Relaxed structures: amorphous Si39Mg36Al20Y5 oxide

A learned potential made each cell by melting and quenching, and set its density. DFT then relaxed only the atoms.

A cell of the glass (Al6Mg11O47Si12Y2), relaxed in r2SCAN:
78
Lattice="9.9696 0 0 0 9.9696 0 0 0 9.9696" pbc="T T T"
Si 6.431 2.376 0.01
O 1.273 1.205 0.135
O 0.033 8.645 0.075
Mg 3.842 0.226 0.3
O 1.205 6.203 0.411
Si 5.838 7.956 0.484
O 9.939 3.841 0.704
Al 8.58 7.748 0.693
O 3.517 5.938 1.185
Al 1.334 9.541 1.24
O 6.33 6.686 1.357
O 4.893 8.873 1.42
Mg 5.226 5.107 1.464
O 6.93 2.493 1.558
Mg 0.427 2.269 1.736
Si 2.071 6.353 1.782
O 2.836 0.303 2.034
O 2.068 7.91 2.299
O 0.044 0.265 2.389
O 8.596 7.793 2.473
Al 3.71 8.745 2.785
O 1.402 5.427 2.913
Si 6.994 3.092 3.099
O 6.197 4.545 3.107
O 1.794 2.796 3.193
O 4.437 7.143 3.492
Al 9.089 9.191 3.497
O 8.534 3.283 3.582
Y 6.936 6.782 3.719
Mg 2.957 1.278 3.785
Si 1.821 4.226 3.916
O 6.108 2.216 4.148
O 4.088 9.687 4.212
O 3.404 4.673 4.28
O 7.499 9.198 4.501
Si 3.855 6.256 4.706
Mg 5.805 0.338 4.888
Mg 5.016 3.673 5.068
Al 9.021 4.134 5.068
O 9.91 8.991 5.06
O 0.853 4.32 5.228
O 8.289 5.747 5.189
O 3.549 2.199 5.478
O 2.592 6.786 5.53
O 5.195 5.913 5.562
Mg 1.374 8.242 6.112
Al 8.484 9.025 6.238
O 8.343 3.318 6.482
O 5.125 0.538 6.872
Si 4.11 1.79 6.932
O 7.06 8.075 6.938
O 8.115 0.632 7.127
Mg 1.9 5.465 7.116
O 5.047 3.177 7.211
Mg 5.457 6.989 7.247
Y 8.359 6.12 7.477
O 9.6 8.036 7.49
Si 8.575 2.152 7.571
O 1.262 9.837 7.732
O 0.202 2.198 7.896
O 1.906 7.31 7.909
O 6.331 5.384 7.997
O 2.948 1.778 8.112
O 0.274 5.053 8.194
O 3.707 5.25 8.19
Mg 6.498 9.733 8.205
Si 5.092 4.413 8.292
Si 1.401 1.31 8.499
Si 0.985 8.461 8.667
O 7.666 2.474 8.921
O 5.004 7.765 9.046
Mg 3.198 6.928 9.358
O 5.554 1.079 9.631
O 5.426 3.749 9.812
Si 0.037 5.156 9.821
O 8.683 6.166 9.841
O 2.379 8.827 9.772
O 7.221 8.683 9.957

A cell of the glass (Al7Mg12O50Si13Y), relaxed in r2SCAN:
83
Lattice="10.1429 0 0 0 10.1429 0 0 0 10.1429" pbc="T T T"
O 6.869 3.441 0.449
O 8.277 8.347 0.447
O 0.337 9.697 0.385
O 5.581 0.849 0.485
Si 5.509 4.382 0.475
O 5.135 8.186 0.579
Al 7.191 1.695 0.815
O 9.721 2.801 0.94
O 3.165 9.987 0.933
Al 1.588 0.634 0.966
O 0.182 6.545 1.017
Si 4.76 9.702 1.122
Mg 2.119 7.027 1.407
Mg 0.525 4.585 1.666
Al 9.029 7.498 1.815
O 5.294 5.103 1.933
O 1.341 1.565 2.413
O 7.805 1.588 2.427
Mg 6.047 7.432 2.456
O 2.089 5.377 2.579
O 7.793 6.52 2.58
O 5.298 9.503 2.641
Al 9.657 2.048 2.779
O 9.626 8.594 3.049
O 4.448 2.81 3.09
O 3.195 7.634 3.193
O 9.804 3.79 3.319
Si 5.097 4.257 3.36
Mg 8.179 4.931 3.702
Mg 2.802 1.904 3.804
Si 2.829 6.121 3.808
Y 6.118 1.406 3.967
O 6.542 3.929 3.985
O 9.652 0.897 4.177
O 4.203 5.321 4.211
Al 4.11 8.926 4.186
Si 9.293 9.492 4.337
O 4.056 0.528 4.459
O 5.602 7.844 4.473
O 7.644 9.418 4.716
Mg 0.703 4.526 4.887
O 1.859 6.16 5.075
O 2.24 3.246 5.293
O 9.116 5.287 5.469
Si 6.698 8.362 5.538
O 9.925 8.781 5.673
O 7.19 1.959 5.885
O 3.438 8.579 5.903
O 4.815 3.245 6.045
O 7.459 7.166 6.292
Si 3.266 3.6 6.494
Si 6.329 3.117 6.605
Si 8.181 5.759 6.672
O 5.913 9.305 6.653
Mg 2.615 6.884 6.764
O 6.998 4.588 6.855
O 1.206 0.124 7.195
Si 0.289 8.95 7.191
Si 4.369 9.036 7.163
O 3.087 5.013 7.259
Mg 8.083 1.296 7.762
O 3.052 2.585 7.781
O 0.976 7.6 7.779
O 4.315 7.666 8.011
O 3.886 0.177 8.088
Al 2.301 1.042 8.058
O 6.376 2.53 8.147
O 8.772 5.733 8.18
O 9.136 9.389 8.166
O 9.267 2.796 8.428
Mg 7.66 4.168 8.834
Mg 4.767 1.871 9.056
Mg 0.238 6.285 9.143
Mg 2.887 4.529 9.192
O 1.458 1.69 9.568
Si 0.226 2.872 9.603
O 0.972 4.341 9.621
O 5.792 5.601 9.577
Al 4.614 6.96 9.562
O 8.111 0.766 9.778
Si 9.02 9.548 9.844
O 3.047 6.332 10.009
O 4.271 3.488 10.109

A cell of the glass (Al6Mg11O47Si12Y2), relaxed in r2SCAN:
78
Lattice="9.9696 0 0 0 9.9696 0 0 0 9.9696" pbc="T T T"
O 3.141 5.807 0.338
O 3.14 1.008 0.353
O 2.337 8.556 0.481
O 0.16 7.416 0.642
Mg 8.711 6.037 0.701
O 6.636 6.853 0.716
Mg 2.342 4.155 0.988
O 5.969 9.36 0.998
Al 6.466 3.558 1.334
O 0.488 4.754 1.405
O 6.605 1.863 1.765
O 7.998 4.395 1.788
Al 3.136 1.252 2.069
O 9.761 2.35 2.073
Mg 1.1 8.481 2.149
Si 6.002 0.46 2.177
O 3.038 2.946 2.442
Si 9.47 3.989 2.404
O 5.369 4.312 2.516
O 9.29 9.728 2.631
O 1.67 0.455 2.696
O 4.538 0.534 2.877
Y 5.929 6.387 2.9
Si 0.227 1.11 3.086
O 8.168 7.334 3.227
O 6.781 9.617 3.468
Al 4.082 3.763 3.65
O 1.427 7.3 3.734
O 4.155 7.661 3.715
Si 8.279 8.893 3.659
O 9.542 4.413 3.947
O 3.17 5.234 3.97
Si 2.889 6.781 4.265
Mg 9.506 6.381 4.526
Mg 5.014 9.235 4.537
O 0.113 1.551 4.606
O 6.121 5.756 4.869
O 4.511 2.796 5.054
O 8.895 9.024 5.115
Mg 9.732 3.368 5.619
O 4.364 0.302 5.996
O 2.857 6.973 5.969
O 0.503 5.669 6.2
Si 6.498 6.465 6.237
O 5.938 8.051 6.238
O 8.137 6.682 6.276
Si 4.644 1.867 6.367
Y 0.563 0.203 6.561
O 8.042 3.548 6.74
O 1.015 2.459 6.93
Si 1.973 5.929 6.877
Mg 7.814 8.829 6.886
O 8.498 0.801 7.098
O 6.1 1.869 7.143
O 2.732 4.56 7.168
Mg 4.242 8.788 7.361
Si 7.673 2.121 7.471
Al 9.478 6.566 7.512
O 3.605 2.256 7.562
O 6.126 5.613 7.584
O 9.696 8.339 7.575
Si 2.251 3.102 7.779
O 2.477 9.585 7.973
O 1.438 6.575 8.262
Al 7.359 4.47 8.375
O 8.711 5.568 8.756
O 7.48 8.728 8.938
O 8.087 2.643 8.984
O 4.936 7.872 8.971
O 1.71 3.241 9.296
Mg 4.953 5.827 9.346
Mg 9.36 8.872 9.434
Si 2.206 9.926 9.539
O 0.6 0.456 9.566
Mg 9.943 2.344 9.699
O 6.137 4.238 9.722
Si 6.255 8.218 9.842
Al 1.834 6.921 9.949

A cell of the glass (Al6Mg11O47Si12Y2), relaxed in r2SCAN:
78
Lattice="9.9696 0 0 0 9.9696 0 0 0 9.9696" pbc="T T T"
Mg 4.79 5.229 0.112
Mg 5.142 1.901 0.193
O 9.083 4.248 0.352
Mg 4.585 8.623 0.604
Si 7.537 3.776 0.668
O 5.785 0.163 0.815
O 1.521 4.233 0.763
O 4.338 3.551 0.903
Si 7.122 6.685 0.924
O 3.819 6.76 0.857
Al 9.767 8.291 1.006
O 8.73 6.718 1.138
O 1.156 7.02 1.184
O 6.746 5.106 1.3
Al 0.227 5.497 1.351
O 2.696 1.511 1.524
Al 2.808 3.236 1.575
O 0.919 9.566 1.66
O 7.663 2.677 1.857
O 8.498 9.24 1.862
O 6.375 7.681 2.019
Al 6.82 9.558 2.047
Si 2.279 0.187 2.3
O 3.397 8.993 2.269
Y 2.846 6.904 2.795
O 0.547 5.392 3.077
Si 7.01 2.34 3.293
Mg 9.732 9.668 3.296
O 6.678 0.776 3.4
O 2.998 3.467 3.366
O 5.803 3.348 3.551
Mg 6.316 6.581 3.739
O 4.565 5.58 3.848
O 1.785 0.519 3.894
O 0.437 7.846 4.011
Si 4.391 3.979 4.096
O 8.165 6.086 4.066
Si 9.765 6.356 4.146
O 8.201 2.772 4.421
O 8.865 0.163 4.938
Mg 2.6 2.083 4.936
O 3.211 8.029 4.926
O 5.997 8.11 4.898
Mg 1.55 8.937 5.35
O 4.21 3.212 5.532
Mg 8.342 4.621 5.454
Si 8.622 1.618 5.56
O 0.081 5.635 5.612
Si 4.597 8.184 5.706
Mg 7.036 9.498 5.941
O 2.507 5.401 6.137
O 0.066 2.254 6.152
O 7.326 1.503 6.506
O 4.767 9.562 6.547
O 2.234 0.837 6.74
O 6.984 4.868 6.697
O 4.734 6.929 6.803
O 0.673 7.69 6.82
Si 1.12 5.993 6.942
O 7.989 8.172 7.201
Y 5.783 3.123 7.284
Si 3.602 5.829 7.296
Si 0.802 1.38 7.374
O 9.809 0.102 7.474
Mg 6.73 6.593 7.541
Si 9.487 8.492 7.722
Al 3.734 0.285 7.84
O 0.371 5.021 8.014
O 2.384 6.498 8.149
O 4.453 4.799 8.154
O 4.519 1.707 8.346
O 0.901 2.264 8.679
O 3.349 9.118 9.074
O 9.899 8.241 9.234
Al 0.558 3.842 9.267
O 6.722 3.174 9.417
O 6.446 6.86 9.457
Mg 2.271 7.623 9.666

A cell of the glass (Al7Mg12O50Si13Y), relaxed in r2SCAN:
83
Lattice="10.1429 0 0 0 10.1429 0 0 0 10.1429" pbc="T T T"
Mg 9.791 0.958 0.101
Y 1.27 4.231 0.166
Si 0.397 7.757 0.301
O 5.176 8.218 0.45
O 1.306 1.832 0.748
O 9.293 4.117 0.856
O 4.69 5.67 1.097
O 2.683 9.633 1.244
O 5.95 0.58 1.406
O 8.501 1.712 1.592
O 8.268 9.321 1.735
Si 1.957 0.821 1.863
O 0.611 7.785 1.943
O 2.26 4.813 1.985
Si 7.427 0.558 2.099
Si 8.624 3.332 2.105
O 7.169 3.814 2.424
Si 3.694 5.377 2.366
O 3.106 1.556 2.716
Al 9.742 8.987 2.749
O 0.735 0.185 2.799
Mg 2.434 8.423 2.859
Mg 4.835 0.646 3.118
O 3.633 6.82 3.188
O 4.392 4.396 3.439
O 9.57 3.294 3.508
O 7.061 0.654 3.638
Mg 6.274 4.847 3.696
O 4.366 9.067 3.831
Mg 3.158 2.981 3.951
O 6.23 6.862 4.018
Si 4.77 7.547 4.212
O 9.404 8.316 4.366
O 4.83 1.889 4.761
Mg 6.835 1.987 4.93
O 1.897 8.347 4.926
Si 0.052 3.393 5.003
O 1.513 2.661 5.12
O 7.115 3.843 5.177
Mg 7.806 7.477 5.251
O 0.168 4.904 5.556
Si 0.41 8.501 5.573
O 2.79 0.539 5.766
O 4.368 7.487 5.802
Si 4.197 1.302 6.123
Al 3.276 8.915 6.067
O 9.51 2.456 6.209
O 0.207 9.954 6.198
Al 1.198 1.233 6.382
O 7.732 6.021 6.539
Si 6.981 4.623 6.575
O 0.113 7.277 6.633
O 6.989 8.461 6.645
O 4.919 10.124 6.708
O 7.261 1.328 6.756
O 5.456 4.994 6.887
Si 0.515 5.705 6.949
O 4.009 2.533 7.139
O 2.164 5.758 7.187
Mg 5.861 6.934 7.205
Al 6.585 9.935 7.345
Si 8.398 2.28 7.467
Mg 3.784 4.566 7.633
O 2.664 8.635 7.729
O 7.663 3.723 7.788
O 1.692 1.388 8.07
O 10.105 5.039 8.307
Al 2.592 7.036 8.351
Al 3.175 2.106 8.677
O 4.236 6.526 8.727
O 9.025 1.707 8.751
O 6.655 9.736 9.083
O 3.034 3.729 9.229
Mg 2.175 9.867 9.245
O 3.966 0.741 9.406
Mg 8.445 5.309 9.4
O 6.664 6.416 9.483
O 1.636 6.878 9.814
O 0.37 9.282 9.873
Si 5.172 6.682 10.075
O 9.123 7.066 10.125
Mg 7.554 8.211 10.056
Al 5.232 9.947 10.125

A cell of the glass (Al6Mg11O47Si12Y2), relaxed in r2SCAN:
78
Lattice="9.9696 0 0 0 9.9696 0 0 0 9.9696" pbc="T T T"
Mg 2.738 2.519 0.373
O 8.424 5.53 0.514
O 3.764 4.121 0.616
O 3.682 6.789 0.687
Mg 4.851 0.258 0.817
O 6.64 3.258 0.846
O 9.111 0.699 1.267
Si 0.081 1.937 1.429
O 5.541 8.442 1.549
Al 7.958 4.211 1.559
O 1.026 7.55 1.593
O 4.176 1.846 2.047
O 9.46 3.305 2.108
O 3.081 9.543 2.114
O 1.607 1.888 2.253
Mg 5.269 3.547 2.335
O 8.316 7.798 2.316
Y 3.034 7.434 2.732
Si 9.861 7.792 2.721
Si 2.98 1.006 2.755
Al 6.664 8.106 2.883
O 7.063 4.558 3.009
O 0.273 9.189 3.516
O 3.231 5.518 3.727
O 0.412 6.628 3.799
O 5.843 6.838 3.862
O 6.706 9.505 3.941
Y 0.909 3.363 4.197
O 2.9 1.035 4.402
O 4.766 3.511 4.412
Al 6.958 5.522 4.445
O 9.812 1.626 4.607
Si 9.918 0.069 4.847
O 3.389 8.426 4.854
Si 3.787 4.678 4.985
O 8.146 6.68 5.054
Si 9.677 6.288 5.254
O 9.702 4.651 5.421
Mg 4.947 7.442 5.499
Si 7.052 9.598 5.496
Si 2.805 9.768 5.503
O 2.472 4.027 5.689
O 8.695 9.41 5.73
Mg 5.853 2.754 5.892
O 6.884 4.43 5.896
O 1.211 9.683 5.882
O 6.573 1.02 6.2
O 4.588 5.589 6.164
O 6.244 8.531 6.433
O 0.553 6.786 6.527
O 3.552 0.124 6.938
Mg 8.54 4.078 7.004
Mg 1.45 4.881 7.142
O 0.434 3.13 7.447
Al 5.92 5.039 7.462
Mg 0.186 8.666 7.454
Mg 5.762 9.922 7.749
O 5.682 3.308 7.916
O 7.59 5.625 8.008
O 9.518 0.494 8.338
Si 9.754 2.087 8.501
O 1.882 8.684 8.548
Si 3.157 9.613 8.521
O 8.278 2.792 8.621
O 2.24 5.532 8.858
O 5.02 5.888 8.876
O 4.533 8.798 8.923
O 9.411 7.506 8.972
Al 6.638 2.538 9.225
Si 8.117 6.551 9.266
O 6.418 0.775 9.434
O 3.314 0.94 9.45
O 6.999 7.727 9.524
Si 3.633 5.444 9.694
Mg 1.273 7.184 9.668
Mg 8.226 9.638 9.822
O 0.709 2.359 9.908
Al 5.276 7.53 9.952
